Relaxed surfaces of Y2B2In (P-6m2)

Miller indices refer to the conventional cell with roughly a = 3.3 Å, c = 9.2 Å. A slab's termination, or an adsorbate's site, needn't be the most stable one. Unless it was free, the lattice is the bulk crystal's, which may come from another functional.

A (0001) slab (4 B, 2 In and 4 Y atoms, net moment 0.5 μB), relaxed in r2SCAN with the first 4 atoms held:
10
Lattice="3.3796 0 0 -1.6898 2.9268 0 0 0 30.8409" pbc="T T F"
In 0 1.951 14.07
Y 0 0 16.771
B 1.69 0.976 18.631
B 0 1.951 18.631
Y 0 0 7.65
B 1.69 0.976 9.519
B 0 1.951 9.529
Y 0 0 11.377
Y 0 0 20.495
In 0 1.951 23.207

A (10-12) slab (10 B, 5 In and 10 Y atoms), relaxed in r2SCAN with the first 8 atoms held:
25
Lattice="3.3796 0 0 0 10.8376 0 0 0 25.9737" pbc="T T F"
B 0 6.622 10.934
In 1.69 0.149 12.576
B 0 5.568 12.576
Y 1.69 7.66 12.76
Y 0 2.949 13.214
B 1.69 5.041 13.397
B 1.69 3.987 15.039
In 0 9.406 15.039
In 1.69 3.301 7.627
Y 1.69 10.67 7.578
B 0 8.849 8.05
Y 0 6.299 8.222
B 1.69 8.303 8.676
In 0 1.734 9.946
B 1.69 7.187 10.153
Y 0 9.321 10.439
Y 1.69 4.589 10.697
Y 0 6.043 15.286
Y 1.69 1.297 15.543
B 0 3.443 15.815
B 0 2.345 17.281
In 1.69 7.978 17.569
Y 1.69 4.344 17.694
B 1.69 1.805 17.911
Y 0 0.003 18.394

A (11-20) slab (14 B, 7 In and 14 Y atoms), relaxed in r2SCAN:
35
Lattice="5.8536 0 0 0 9.1207 0 0 0 25.4388" pbc="T T F"
Y 2.964 1.664 7.478
Y 2.964 7.457 7.478
B 0.865 0 7.923
B 5.008 0 7.91
In 4.52 4.56 8.029
In 1.77 4.56 8.988
B 1.969 0 9.38
B 3.921 0 9.385
Y 0.024 1.893 9.383
Y 0.024 7.228 9.383
Y 2.965 1.92 10.927
Y 2.965 7.2 10.927
B 1.054 0 11.064
B 4.853 0 11.074
In 5.035 4.56 11.135
B 2.045 0 12.719
B 3.883 0 12.719
Y 0.045 1.826 12.719
In 1.943 4.56 12.719
Y 0.045 7.295 12.719
In 5.035 4.56 14.304
B 1.054 0 14.375
B 4.853 0 14.365
Y 2.965 1.92 14.512
Y 2.965 7.2 14.512
B 1.969 0 16.059
B 3.921 0 16.054
Y 0.024 1.893 16.056
Y 0.024 7.228 16.056
In 1.77 4.56 16.451
In 4.52 4.56 17.41
B 0.865 0 17.516
B 5.008 0 17.529
Y 2.964 1.664 17.961
Y 2.964 7.457 17.961

A (10-11) slab (8 B, 4 In and 8 Y atoms, net moment 0.7 μB), relaxed in r2SCAN with the first 10 atoms held:
20
Lattice="3.3796 0 0 1.6898 9.5788 0 0 0 25.4146" pbc="T T F"
Y 1.69 0.877 10.437
B 1.69 8.386 10.798
B 3.38 8.088 11.726
Y 1.69 6.019 12.087
In 3.38 3.15 12.191
Y 1.69 9.561 13.224
B 3.38 7.492 13.584
B 1.69 7.194 14.513
Y 3.38 5.125 14.874
In 1.69 2.256 14.978
Y 3.38 1.346 7.393
B 3.38 9.332 8.307
B 1.69 9 9.082
In 1.69 3.978 9.204
Y 3.38 6.954 9.17
B 1.69 6.626 16.216
Y 3.38 8.698 16.155
B 3.38 6.314 16.984
In 3.38 2.078 17.561
Y 1.69 4.873 18.08
